Relaxed point defects in Cu3In2GaSe6 (C2)

Each is one defect in a periodic cell, named by the atoms that it adds and removes. Nearby atoms may have rearranged, and its site needn't be the most stable one. Unless it was free, the lattice is the bulk crystal's, which may come from another functional.

As in place of one Se atom (AsCu18Ga6In12Se35, charge +1), loosely relaxed in r2SCAN:
72
Lattice="0 11.4922 0 4.0352 0 -12.1763 -12.1607 5.7461 0.0171" pbc="T T T"
Se -5.955 12.948 -12.151
Se 2.151 1.479 -12.144
Cu -0.007 5.747 -12.127
Se -1.888 7.26 -12.099
Cu -4.057 11.461 -12.128
Se -8.159 15.686 -10.387
Se -0.035 4.202 -10.268
Cu -2.04 2.842 -10.198
Ga 2.019 2.885 -10.162
Cu -6.125 8.626 -10.201
Cu 1.991 8.592 -10.248
Se -4.095 9.956 -10.239
Ga -6.072 14.432 -10.228
Se -4.015 4.243 -10.084
Ga -2.03 8.649 -10.101
Se -8.112 9.996 -10.033
Se 0.017 9.98 -10.046
Se -5.977 7.082 -8.331
Se 2.163 7.199 -8.274
Se 1.935 1.483 -8.152
In -8.14 5.629 -8.248
Cu -4.024 5.701 -8.183
In 0.017 5.738 -8.171
Cu 0.012 11.514 -8.205
Cu -8.019 11.6 -8.23
In -4.168 11.561 -8.183
Se -1.941 12.909 -8.249
Se -6.21 13.189 -8.166
Se -2.159 7.234 -8.099
As -7.436 10.427 -6.282
Se -4.127 4.353 -6.203
Se -0.128 10.11 -6.235
Cu 1.656 2.571 -6.083
In -2 2.857 -6.078
Cu -1.627 8.313 -6.078
In -10.142 14.344 -6.053
Cu -6.077 14.434 -6.066
In -6.548 8.055 -6.022
Se -4.858 10.32 -5.954
Se -8.024 15.858 -5.967
Se 0.148 4.37 -5.942
Cu -8.113 5.705 -3.979
In -4.008 5.66 -3.964
Cu 0.013 5.762 -3.965
Se -9.996 7.225 -4.037
Se -1.91 7.224 -4.029
In -8.015 11.514 -3.973
In -0.02 11.481 -4.008
Cu -4.184 11.577 -4.001
Se -5.979 13.173 -3.983
Se -10.218 12.923 -3.88
Se -2.186 12.911 -3.916
Se -6.165 7.091 -3.707
Se -4.062 9.998 -2.16
Se -8.147 4.231 -2.07
Se -0.028 4.203 -2.144
Cu -2.021 2.836 -1.959
Ga -10.13 8.644 -2.03
Ga -2.03 8.642 -2.036
Cu -6.06 8.677 -1.877
Se -8.092 9.98 -1.853
Se 0.028 9.957 -1.903
Cu -10.124 14.343 -1.932
Ga -6.087 14.426 -1.937
Se -4.01 4.216 -1.803
Se -2.148 7.229 -0.051
In 0.002 5.743 -0.023
Cu -12.132 5.762 -0.04
In -8.087 5.805 0.004
Se -10.253 7.262 -0.024
In -4.04 11.495 -0.01
Se -6.202 12.958 0.005

As in place of one Se atom (AsCu36Ga12In24Se71, charge -1), relaxed in r2SCAN:
144
Lattice="-8.0887 -5.7461 12.182 -8.1255 5.7461 -12.1592 4.0352 -11.4922 -12.1763" pbc="T T T"
In -4.076 -5.748 -20.322
Cu -6.107 -2.884 -18.246
Se -3.966 -7.142 -18.121
In -8.137 -5.74 -16.164
Cu -4.088 -5.739 -16.164
Se -5.984 -4.244 -16.229
Se -4.084 -7.269 -14.296
Se -8.148 -1.515 -14.278
Ga -10.158 -8.62 -14.203
Ga -2.049 -8.635 -14.225
Ga -6.109 -2.869 -14.204
Cu -6.09 -8.613 -14.091
Se -0.017 -7.282 -14.066
Se -4.064 -1.523 -14.052
Se -8.114 -7.277 -14.049
Se -10.275 -10.008 -12.19
Se -2.171 -10.012 -12.208
Cu -8.118 -5.771 -12.158
Cu -0.031 -5.779 -12.173
In -4.068 -5.745 -12.168
Se -6.225 -4.269 -12.201
Cu -4.074 -0.011 -12.163
Cu -8.121 5.736 -12.159
Se -5.97 -10.013 -12.119
Se 2.137 -10.013 -12.135
Se -9.999 -4.272 -12.103
Se -1.914 -4.265 -12.126
In -8.142 -0.012 -12.125
Se -5.978 1.478 -12.125
Se -8.127 -7.273 -10.262
Se -0.026 -7.273 -10.271
Se -4.088 -1.527 -10.276
Se -8.129 4.223 -10.271
Cu -10.156 -8.613 -10.216
Cu -2.049 -8.619 -10.231
Cu -6.105 -2.877 -10.225
Ga -6.098 -8.625 -10.111
Ga 2.017 -8.618 -10.128
Ga -2.041 -2.865 -10.118
Ga -10.263 -2.801 -10.114
Ga -6.096 2.862 -10.116
Se -12.16 -7.261 -10.025
Se -4.054 -7.269 -10.039
Se -8.108 -1.546 -10.024
Se -10.018 -10.029 -8.257
Se -1.912 -10.032 -8.272
Se -5.962 -4.29 -8.266
Cu -8.109 -11.489 -8.155
In -4.057 -11.497 -8.154
Cu 0.002 -11.486 -8.17
Cu -4.05 -5.74 -8.17
Cu -8.117 0.001 -8.175
In -4.06 0.008 -8.16
Se -10.029 1.459 -8.249
Se -6.21 -9.998 -8.087
Se 1.9 -9.992 -8.101
Cu -12.153 -5.734 -8.15
In -8.13 -5.729 -8.142
In -0.001 -5.747 -8.14
Se -10.259 -4.241 -8.082
Se -2.155 -4.248 -8.095
Se -6.214 1.5 -8.087
Se -8.232 -12.892 -6.195
Se -0.124 -12.88 -6.204
Se -4.182 -7.151 -6.22
Se -12.289 -7.146 -6.189
Se -8.24 -1.399 -6.208
Cu -2.032 -14.363 -6.082
In -10.141 -8.608 -6.066
Cu -6.089 -8.633 -6.077
In -2.042 -8.622 -6.075
Cu -10.16 -2.872 -6.074
In -6.091 -2.862 -6.083
Cu -2.031 -2.874 -6.088
In -10.149 2.868 -6.082
Cu -6.092 2.869 -6.081
Se -3.942 -1.395 -5.96
Se -3.946 -12.886 -5.948
Se 0.103 -7.159 -5.947
Se -7.992 -7.149 -5.946
Se -12.048 -1.367 -5.935
Se -5.965 -9.991 -4.063
Se -10.018 -4.245 -4.058
Se -1.915 -4.243 -4.077
Se -5.97 1.493 -4.076
In -8.114 -11.488 -3.997
Cu -4.073 -11.49 -3.986
In -4.065 -5.75 -4.018
In -12.173 -5.737 -3.992
Cu -8.123 -5.742 -3.987
Cu -0.021 -5.742 -3.994
Cu -12.179 0.012 -3.971
In -8.129 0 -4.01
Cu -4.065 0.011 -4.001
Se -10.264 -10.028 -3.875
Se -2.163 -10.029 -3.878
Se -14.323 -4.283 -3.881
Se -6.211 -4.28 -3.892
Se -10.266 1.47 -3.874
Se -4.07 -13.012 -2.113
Se -8.119 -7.262 -2.111
Se -12.177 -1.523 -2.106
Se -4.063 -1.514 -2.13
Ga -6.074 -8.62 -2.028
Ga -10.135 -2.883 -2.029
Ga -2.014 -2.872 -2.046
Cu -6.074 -14.36 -1.925
Cu -10.126 -8.61 -1.916
Cu -2.032 -8.618 -1.909
Se -4.045 -7.253 -1.891
Cu -14.184 -2.874 -1.918
Cu -6.077 -2.856 -1.939
Se -8.104 -1.517 -1.882
Se 0.019 -1.51 -1.898
In -4.032 -11.464 0.008
Se -6.225 -10.037 -0.043
In -8.086 -5.747 0.027
Cu -4.032 -5.75 0.038
Se -10.255 -4.269 -0.018
Se -5.949 -4.242 0.033
Se -2.153 -4.244 -0.042
In -12.161 -0.007 0.024
Cu -8.106 -0.013 0.013
In -4.053 -0.009 0.01
As -4.147 -7.279 1.797
Cu -6.058 -8.623 1.938
Se -8.11 -1.525 1.9
Cu -10.133 -2.87 1.955
Cu -2.03 -2.871 1.954
Se -8.081 -7.284 2.145
Ga -6.079 -2.9 2.074
Se -4.039 -1.522 2.139
Se -12.142 -1.525 2.154
Se -5.952 -10.04 3.902
In -4.039 -5.841 3.897
Se -9.989 -4.294 3.907
Cu -8.059 -5.738 4.002
Se -6.166 -4.24 4.099
Se -8.205 -7.147 5.964
In -6.037 -8.601 6.086
In -10.12 -2.871 6.094
Se -5.944 -4.236 8.104
In -8.09 -5.742 8.156
Se -10.24 -4.281 8.288

As in place of one Se atom (AsCu36Ga12In24Se71, atomic moments summing to 0.8 μB), relaxed in r2SCAN:
144
Lattice="-8.0887 -5.7461 12.182 -8.1255 5.7461 -12.1592 4.0352 -11.4922 -12.1763" pbc="T T T"
In -4.077 -5.749 -20.317
Cu -6.108 -2.884 -18.246
Se -3.964 -7.145 -18.118
In -8.137 -5.742 -16.165
Cu -4.088 -5.741 -16.163
Se -5.983 -4.245 -16.234
Se -4.085 -7.27 -14.296
Se -8.148 -1.516 -14.283
Ga -10.156 -8.621 -14.202
Ga -2.048 -8.633 -14.222
Ga -6.107 -2.873 -14.209
Cu -6.089 -8.616 -14.09
Se -8.112 -7.278 -14.05
Se -0.015 -7.281 -14.065
Se -4.065 -1.522 -14.054
In -0.019 -11.495 -12.159
Se -10.279 -10.01 -12.19
Se -2.173 -10.012 -12.206
Cu -8.111 -5.775 -12.158
In -4.07 -5.75 -12.167
Cu -0.034 -5.78 -12.171
Se -6.223 -4.268 -12.202
Cu -4.075 -0.016 -12.161
Cu -8.123 5.732 -12.157
Se -5.968 -10.014 -12.119
Se 2.138 -10.012 -12.134
Se -9.995 -4.277 -12.11
Se -1.916 -4.267 -12.126
In -8.128 -0.015 -12.131
Se -5.974 1.48 -12.125
Se -8.129 -7.275 -10.264
Se -0.025 -7.274 -10.272
Se -4.09 -1.528 -10.273
Se -8.131 4.222 -10.268
Cu -10.156 -8.616 -10.215
Cu -2.048 -8.619 -10.229
Cu -6.103 -2.882 -10.224
Ga -6.097 -8.626 -10.11
Ga 2.018 -8.621 -10.126
Ga -2.051 -2.872 -10.12
Ga -10.242 -2.804 -10.131
Ga -6.096 2.865 -10.113
Se -12.159 -7.261 -10.023
Se -4.053 -7.269 -10.035
Se -8.104 -1.544 -10.024
Se -10.018 -10.033 -8.259
Se -1.91 -10.033 -8.272
Se -5.96 -4.29 -8.264
Cu -8.109 -11.492 -8.155
Cu 0.001 -11.488 -8.166
In -8.129 -5.727 -8.15
Cu -4.052 -5.744 -8.164
In 0.003 -5.736 -8.156
Cu -8.117 -0.001 -8.17
In -4.06 0.007 -8.155
Se -10.023 1.462 -8.247
In -4.06 -11.494 -8.147
Se -6.212 -9.998 -8.085
Se 1.898 -9.993 -8.099
Cu -12.147 -5.735 -8.146
Se -10.263 -4.232 -8.092
Se -2.157 -4.248 -8.091
Se -6.215 1.496 -8.085
Se -8.234 -12.896 -6.196
Se -0.127 -12.885 -6.203
Se -12.291 -7.144 -6.192
Se -4.181 -7.15 -6.211
Se -8.238 -1.401 -6.203
In -10.139 -8.61 -6.07
Cu -6.09 -8.631 -6.079
In -2.033 -8.618 -6.08
Cu -10.157 -2.876 -6.075
In -6.09 -2.863 -6.081
Cu -2.03 -2.878 -6.082
In -10.148 2.87 -6.074
Cu -6.092 2.864 -6.077
Se -7.994 -7.143 -5.952
Se 0.111 -7.145 -5.959
Se -3.94 -1.4 -5.954
Se -3.946 -12.889 -5.945
Se -12.041 -1.366 -5.943
Se -5.968 -9.992 -4.068
Se -10.016 -4.245 -4.061
Se -1.911 -4.247 -4.07
Se -5.967 1.491 -4.07
In -8.119 -11.491 -3.999
Cu -4.073 -11.488 -3.987
In -12.172 -5.738 -3.994
Cu -8.125 -5.744 -3.989
In -4.064 -5.744 -4.017
Cu -0.018 -5.746 -3.997
Cu -12.178 0.009 -3.975
In -8.125 0 -4.004
Cu -4.068 0.003 -3.994
Se -10.266 -10.027 -3.877
Se -2.161 -10.027 -3.885
Se -14.324 -4.283 -3.883
Se -6.212 -4.285 -3.886
Se -10.265 1.464 -3.869
Se -4.07 -13.012 -2.117
Se -8.126 -7.265 -2.115
Se -12.179 -1.524 -2.109
Se -4.068 -1.52 -2.12
Ga -6.088 -8.627 -2.037
Ga -10.137 -2.88 -2.031
Ga -2.026 -2.878 -2.04
Cu -6.073 -14.361 -1.924
Cu -10.131 -8.614 -1.916
Cu -2.026 -8.624 -1.912
Se -4.046 -7.273 -1.894
Cu -14.185 -2.875 -1.918
Cu -6.077 -2.867 -1.929
Se -8.1 -1.524 -1.874
Se 0.01 -1.524 -1.887
In -4.029 -11.473 0.006
Se -6.224 -10.041 -0.047
In -8.105 -5.753 0.022
Cu -4.062 -5.762 0.007
Se -10.262 -4.268 -0.018
Se -5.962 -4.25 0.05
Se -2.16 -4.267 -0.024
In -12.161 -0.004 0.023
Cu -8.107 -0.016 0.016
As -4.149 -7.283 1.809
Cu -6.069 -8.622 1.934
Se -8.113 -1.523 1.906
Cu -10.134 -2.872 1.958
Cu -2.028 -2.873 1.955
Se -8.093 -7.282 2.147
Ga -6.082 -2.888 2.088
Se -4.037 -1.525 2.142
Se -12.141 -1.526 2.153
Se -5.933 -10.024 3.898
In -4.037 -5.816 3.905
Se -9.989 -4.295 3.91
Cu -8.065 -5.743 4.01
Se -6.174 -4.242 4.104
Se -8.209 -7.148 5.972
In -6.038 -8.591 6.093
In -10.122 -2.872 6.099
Cu -6.069 -2.875 6.101
Se -5.946 -4.244 8.107
In -8.096 -5.744 8.168
Se -10.246 -4.286 8.295

One interstitial H atom (Cu18Ga6HIn12Se36, charge +1), loosely relaxed in r2SCAN:
73
Lattice="0 11.4922 0 4.0352 0 -12.1763 -12.1607 5.7461 0.0171" pbc="T T T"
Cu -0.006 5.74 -12.155
Cu -4.049 11.472 -12.162
Se 2.131 1.491 -12.127
Se -1.905 7.234 -12.113
In -8.08 11.457 -12.138
Se -5.943 12.972 -12.132
Se -0.006 4.225 -10.273
Se -4.093 9.977 -10.263
Cu -2.016 2.879 -10.231
Cu 1.517 8.297 -10.218
Cu -6.095 8.618 -10.211
Se -7.848 15.897 -10.247
Ga 2.022 2.873 -10.118
Ga -2.087 8.604 -10.107
H 3.107 9.169 -10.112
Ga -5.921 14.275 -10.093
Se -3.999 4.255 -10.012
Se -8.096 9.963 -10.005
Se -0.079 10.018 -10.016
Se -1.909 12.97 -8.264
Se -5.938 7.229 -8.238
Se 2.154 7.178 -8.241
Cu -8.063 11.488 -8.153
Se 1.882 1.519 -8.081
In -0.023 5.72 -8.136
Cu -4.034 5.762 -8.125
Se -2.145 7.256 -8.071
In -4.028 11.476 -8.126
Cu -0.003 11.516 -8.115
Se -6.181 12.988 -8.061
In -8.103 5.85 -7.977
Se -4.169 4.35 -6.183
Se -8.219 10.106 -6.185
Se -0.129 10.101 -6.186
In -2.028 2.878 -6.063
Cu -10.127 8.624 -6.055
Cu -2.024 8.608 -6.062
In 2.001 8.634 -6.059
In -6.067 8.652 -6.041
Cu -6.058 14.351 -6.049
Se 0.117 4.35 -5.933
Se -3.919 10.104 -5.923
Se -7.985 15.811 -5.905
Se -1.905 7.243 -4.063
Se -10.005 7.251 -4.055
Cu -8.112 5.756 -3.975
In -4.058 5.75 -3.986
Cu -0.006 5.755 -3.985
In -8.106 11.497 -3.979
Cu -4.052 11.513 -3.976
In -0.001 11.516 -3.995
Se -5.956 12.992 -4.049
Se -6.204 7.211 -3.873
Se -10.257 12.953 -3.866
Se -2.147 12.968 -3.869
Se -8.107 4.226 -2.113
Se 0.002 4.226 -2.122
Ga -2.025 8.636 -2.066
Se -4.069 9.968 -2.123
Ga -10.119 8.619 -2.035
Ga -6.067 14.363 -2.031
Cu -2.009 2.894 -1.921
Se -4.038 4.229 -1.863
Cu -6.069 8.615 -1.916
Se -8.086 9.965 -1.864
Se 0.022 9.962 -1.889
Cu -10.103 14.375 -1.925
Cu -0.001 0.043 -0.084
Se -2.116 7.199 -0.082
In -8.083 5.745 0.003
Se -10.234 7.239 -0.017
In -4.056 11.496 -0.011
Se -6.2 12.982 -0.022

One interstitial H atom (Cu18Ga6HIn12Se36, charge -1), relaxed in r2SCAN:
73
Lattice="0 11.4922 0 4.0352 0 -12.1763 -12.1607 5.7461 0.0171" pbc="T T T"
Se 2.166 1.467 -12.109
Se -1.904 7.232 -12.102
Cu -4.026 11.434 -12.082
In -8.072 11.475 -12.149
In 0.014 11.469 -12.147
Se -5.921 12.959 -12.126
Cu -1.973 2.915 -10.354
Se 0.043 4.251 -10.313
Se -8.114 15.698 -10.277
Cu 2.049 8.562 -10.223
Cu -6.01 8.664 -10.22
Ga 2.044 2.857 -10.114
Ga -2.056 8.642 -10.094
Se 0.049 9.914 -10.051
Se -4.036 10.05 -10.116
Ga -6.075 14.347 -10.123
Se -4.021 4.21 -10.039
Se -8.071 9.955 -10.025
Se -1.715 12.946 -8.488
Se -5.955 7.205 -8.287
Se 2.12 7.151 -8.259
In -8.079 5.726 -8.152
Cu -4.023 5.774 -8.195
Cu 0.11 11.447 -8.204
Cu -8.103 11.465 -8.154
Se 1.959 1.501 -8.081
In -0.019 5.655 -8.102
Se -2.115 7.232 -8.096
Se -6.255 13.005 -8.119
In -3.949 11.706 -7.887
H -3.812 12.905 -6.328
In -2.304 2.615 -6.17
Se -4.22 4.43 -6.216
Se -8.239 10.07 -6.182
Se -0.118 10.09 -6.207
Cu 1.962 2.894 -6.074
In -6.095 8.583 -6.074
Cu -1.994 8.551 -6.071
In 2.011 8.597 -6.094
Cu -6.103 14.384 -6.113
Se -0.059 4.205 -5.959
Se -3.929 9.973 -5.895
Se -8.027 15.841 -5.938
Cu 0.009 5.662 -4.058
Se -1.86 7.215 -4.051
Se -5.928 12.973 -4.111
Cu -8.113 5.743 -3.976
In -4.036 5.757 -4.009
Se -9.995 7.25 -4.05
In -8.079 11.478 -3.987
Cu -4.017 11.452 -3.984
In 0.019 11.489 -3.998
Se -6.202 7.196 -3.858
Se -10.257 12.904 -3.897
Se -2.109 12.922 -3.798
Se -8.093 4.196 -2.125
Se 0.028 4.215 -2.117
Se -4.036 9.94 -2.093
Ga -6.041 14.335 -2.089
Ga -10.099 8.605 -2.017
Ga -1.983 8.607 -2.046
Cu -1.972 2.881 -1.888
Se -4.019 4.218 -1.891
Cu -6.053 8.612 -1.906
Se 0.059 9.95 -1.881
Cu -10.093 14.323 -1.943
Se -8.073 9.972 -1.841
Se -6.173 12.955 -0.09
Cu -12.113 5.732 0.016
In -8.07 5.721 0.008
Cu -4.019 5.761 -0.027
Se -10.213 7.232 -0.001
Se -2.098 7.212 -0.047

One Se vacancy (Cu18Ga6In12Se35), relaxed in HSE06:
71
Lattice="0 11.4874 0 4.0636 11.4874 -12.2603 -12.2452 -5.7437 0.0176" pbc="T T T"
In -0.011 11.496 -12.237
Se 2.14 12.97 -12.201
In -4.089 17.245 -12.245
In 4.041 17.245 -12.223
Se -6.021 12.934 -12.127
Cu -6.13 8.609 -10.279
Se -4.075 9.975 -10.346
Se -8.132 15.732 -10.306
Se 0.011 15.721 -10.323
Cu 2.044 20.141 -10.267
Ga -2.05 8.617 -10.214
Cu -2.035 14.344 -10.246
Ga 2.035 14.349 -10.191
Se -8.178 9.961 -10.117
Se -0.021 9.974 -10.12
Ga -6.116 14.368 -10.144
Se -4.08 15.726 -10.12
Se -6.043 7.217 -8.268
Se -1.87 12.897 -8.26
Se 2.163 18.744 -8.257
In -8.168 5.721 -8.153
Cu -4.081 5.781 -8.216
Se -2.126 7.253 -8.197
Cu -8.169 11.508 -8.223
In -4.056 11.499 -8.226
Se 1.945 12.973 -8.171
In 0.045 17.284 -8.238
Cu 0.073 11.372 -8.105
Se -6.196 12.992 -8.143
Se -4.148 4.36 -6.226
Cu -1.973 8.667 -6.174
Se -8.261 10.136 -6.222
Cu -6.096 2.879 -6.069
Cu -10.156 8.618 -6.124
In -6.136 8.679 -6.105
Se 0.134 9.884 -6.133
In -2.025 14.37 -6.123
Se -8.063 4.316 -5.984
Se -3.958 10.094 -6.04
Se 0.122 15.853 -6.048
In -9.987 2.504 -5.766
In -8.529 0.397 -4.24
Se -6.077 1.477 -4.055
Se -10.12 7.257 -4.073
Se -1.99 7.29 -4.08
In 0.016 11.459 -4.086
Cu -0.44 5.505 -4.034
Cu -8.179 5.774 -4.05
In -4.127 5.754 -4.035
Cu -4.115 11.503 -4.047
Se -2.125 12.929 -3.962
Se -6.24 7.246 -3.936
Ga -10.169 -2.823 -2.084
Se -8.272 -1.31 -2.129
Ga -6.117 2.839 -2.06
Se -8.151 4.234 -2.124
Se 0.006 4.241 -2.086
Se -4.074 9.999 -2.111
Cu -2.042 2.868 -1.964
Ga -2.069 8.606 -2.019
Cu -6.217 8.763 -2.003
Se -4.106 4.226 -1.926
Se -0.036 9.972 -1.932
Cu -10.197 3.155 -1.512
Se -10.276 -4.219 -0.073
Cu -8.116 -0.057 -0.054
Se -6.216 1.492 -0.03
Cu -4.122 5.748 -0.001
Cu -12.206 5.753 0.018
Se -2.161 7.235 -0.019
Se -6.042 7.288 0.001

Ni in place of one Cu atom (Cu17Ga6In12NiSe36, charge +1, atomic moments summing to 1.8 μB), relaxed in r2SCAN:
72
Lattice="0 11.4922 0 4.0352 0 -12.1763 -12.1607 5.7461 0.0171" pbc="T T T"
In -4.081 5.748 -12.159
Se 2.139 1.478 -12.145
Se -1.923 7.228 -12.131
Se -5.959 12.974 -12.12
Se -0.043 4.215 -10.298
Se -4.084 9.969 -10.283
Se -8.144 15.726 -10.272
Cu -2.063 2.873 -10.239
Cu -6.125 8.642 -10.215
Cu 2.015 8.603 -10.224
Ga 1.951 2.817 -10.122
Ga -2.043 8.611 -10.122
Ga -6.107 14.389 -10.137
Se -4.061 4.229 -10.024
Se -8.171 9.958 -10.014
Se 0.008 9.954 -10.028
Se -5.964 7.202 -8.28
Se 2.17 7.159 -8.277
Se -1.923 12.957 -8.279
In -0.029 5.712 -8.165
Cu -4.036 5.76 -8.162
Ni -8.038 11.524 -8.207
Cu -0.015 11.495 -8.175
Se 1.885 1.488 -8.081
In -8.117 5.749 -8.143
Se -2.141 7.253 -8.093
In -4.036 11.467 -8.146
Se -6.182 13.035 -8.062
Se -8.242 10.13 -6.256
Se -4.168 4.358 -6.206
Se -0.121 10.078 -6.227
In -2.036 2.875 -6.08
Cu -10.136 8.629 -6.071
In -6.077 8.616 -6.097
Cu -2.042 8.617 -6.083
In -10.128 14.377 -6.055
Cu -6.079 14.384 -6.046
Se 0.104 4.352 -5.949
Se -3.945 10.097 -5.939
Se -7.996 15.854 -5.939
Se -1.919 7.249 -4.077
Se -10.018 7.26 -4.068
Se -5.958 12.994 -4.061
Cu -8.127 5.757 -3.974
In -4.07 5.758 -4.007
Cu -0.027 5.752 -3.993
In -8.119 11.521 -4.002
Cu -4.064 11.5 -3.982
In -0.001 11.487 -4.024
Se -6.228 7.226 -3.9
Se -2.148 12.949 -3.897
Se -10.275 12.955 -3.88
Se -8.124 4.228 -2.112
Se -0.022 4.228 -2.12
Ga -2.018 8.621 -2.057
Se -4.066 9.964 -2.123
Ga -10.136 8.627 -2.043
Ga -6.079 14.364 -2.035
Cu -2.024 2.874 -1.945
Se -4.046 4.226 -1.889
Cu -6.077 8.618 -1.929
Se -8.096 9.974 -1.898
Se 0.018 9.972 -1.892
Cu -10.123 14.368 -1.921
Cu -4.053 5.734 -0.004
In 0.003 5.766 -0.015
Se -2.156 7.232 -0.043
Se -10.267 7.252 -0.023
Cu -8.094 11.472 -0.001
In -4.047 11.476 0.006
Se -6.198 12.967 -0.033
Cu -12.151 17.227 0.007

Ni in place of one Cu atom (Cu17Ga6In12NiSe36, charge +3, atomic moments summing to 1.8 μB), loosely relaxed in r2SCAN:
72
Lattice="0 11.4922 0 4.0352 0 -12.1763 -12.1607 5.7461 0.0171" pbc="T T T"
In -4.076 5.746 -12.159
Se 2.153 1.509 -12.124
Se -1.918 7.227 -12.133
Se -5.954 12.972 -12.134
Se -0.037 4.217 -10.296
Cu 1.996 8.655 -10.274
Se -4.086 9.965 -10.291
Se -8.144 15.733 -10.284
Cu -2.058 2.872 -10.233
Cu -6.117 8.636 -10.214
Ga 2.012 2.881 -10.105
Ga -2.035 8.616 -10.126
Ga -6.106 14.382 -10.148
Se -4.057 4.222 -10.017
Se -8.087 10.038 -9.972
Se -0.007 9.984 -10.039
Se -5.955 7.193 -8.288
Se 2.132 7.244 -8.333
Se -1.928 12.953 -8.283
In -0.023 5.72 -8.171
Cu -4.035 5.754 -8.158
In -4.051 11.46 -8.155
Cu -0.02 11.5 -8.169
Se 1.886 1.495 -8.095
In -8.113 5.745 -8.148
Se -2.143 7.254 -8.091
Ni -8.175 11.506 -8.062
Se -6.255 12.956 -8.118
Se -4.198 4.328 -6.223
Se -8.187 10.03 -6.183
Se -0.131 10.082 -6.226
In -2.034 2.87 -6.085
Cu 2.006 2.868 -6.092
In -6.026 8.555 -6.074
Cu -2.045 8.62 -6.082
Cu -6.106 14.342 -6.103
In -10.126 14.385 -6.054
Se 0.106 4.355 -5.948
Se -3.942 10.098 -5.935
Se -7.988 15.851 -5.937
Se -1.922 7.245 -4.084
Se -10.011 7.258 -4.067
Se -5.96 12.996 -4.079
In -4.066 5.739 -4.016
Cu -8.123 5.758 -3.979
Cu -0.028 5.752 -3.994
In -8.115 11.521 -3.99
Cu -4.066 11.505 -3.986
In 0.003 11.496 -4.026
Se -6.211 7.204 -3.869
Se -10.278 12.953 -3.879
Se -2.152 12.952 -3.892
Se -8.126 4.23 -2.119
Se -0.022 4.229 -2.123
Ga -2.017 8.62 -2.059
Se -4.065 9.976 -2.126
Ga -10.13 8.624 -2.041
Ga -6.076 14.366 -2.045
Cu -2.019 2.875 -1.938
Se -4.039 4.22 -1.885
Cu -6.066 8.63 -1.92
Se -8.09 9.97 -1.887
Se 0.019 9.973 -1.892
Cu -10.124 14.374 -1.922
Cu -4.057 5.728 -0.005
In 0.004 5.771 -0.017
Se -10.269 7.245 -0.021
Se -2.164 7.23 -0.05
Cu -8.091 11.471 0.001
In -4.041 11.495 0.005
Cu -0.001 11.484 -0.017
Se -6.202 12.975 -0.036

Ni in place of one Cu atom (Cu17Ga6In12NiSe36, atomic moments summing to 1 μB), relaxed in r2SCAN:
72
Lattice="0 11.4922 0 4.0352 0 -12.1763 -12.1607 5.7461 0.0171" pbc="T T T"
In -4.075 5.752 -12.161
In -0.008 11.477 -12.163
Se 2.138 1.482 -12.143
Se -1.916 7.232 -12.126
Se -5.962 12.976 -12.124
Se -0.027 4.217 -10.291
Se -4.082 9.968 -10.271
Se -8.134 15.716 -10.27
Cu -2.052 2.88 -10.236
Cu 2.018 8.598 -10.223
Cu -6.134 8.652 -10.22
Ga 2.002 2.857 -10.127
Ga -2.041 8.618 -10.116
Ga -6.089 14.374 -10.122
Se -4.049 4.242 -10.029
Se -8.147 10.015 -10.037
Se 0.013 9.958 -10.029
Se -5.971 7.216 -8.273
Se 2.202 7.151 -8.282
Se -1.921 12.954 -8.278
In 0.004 5.731 -8.165
Cu -4.042 5.767 -8.16
Ni -8.047 11.481 -8.175
Cu -0.001 11.5 -8.172
Se 1.897 1.502 -8.093
In -8.114 5.746 -8.149
Se -2.135 7.249 -8.092
In -4.067 11.499 -8.147
Se -6.229 13.014 -8.088
Se -4.183 4.351 -6.209
Se -8.259 10.128 -6.22
Se -0.116 10.076 -6.222
In -2.04 2.878 -6.087
Cu -10.14 8.619 -6.064
In -6.11 8.637 -6.088
Cu -2.045 8.621 -6.086
In -10.128 14.349 -6.078
Cu -6.095 14.365 -6.072
Se 0.1 4.35 -5.956
Se -3.957 10.1 -5.95
Se -8.004 15.85 -5.944
Se -10.024 7.246 -4.061
Se -1.923 7.252 -4.077
Se -5.97 12.998 -4.061
Cu -8.124 5.755 -3.981
In -4.074 5.756 -4.013
Cu -0.021 5.762 -4.006
In -8.121 11.492 -3.99
Cu -4.074 11.502 -3.989
In -0.005 11.481 -4.018
Se -6.223 7.223 -3.899
Se -2.153 12.946 -3.903
Se -10.267 12.959 -3.875
Se -8.12 4.231 -2.113
Se -0.022 4.219 -2.148
Ga -2.026 8.616 -2.05
Se -4.07 9.968 -2.124
Ga -10.142 8.615 -2.038
Ga -6.079 14.362 -2.035
Cu -2.028 2.87 -1.947
Se -4.047 4.229 -1.89
Cu -6.078 8.618 -1.93
Se -8.104 9.963 -1.87
Se 0.01 9.968 -1.887
Cu -10.123 14.372 -1.919
Cu -4.049 5.733 0.001
In 0.009 5.751 -0.031
Se -10.266 7.244 -0.018
Se -2.15 7.23 -0.045
Cu -8.1 11.477 0.011
Se -6.196 12.968 -0.029
Cu -12.156 17.224 0.014
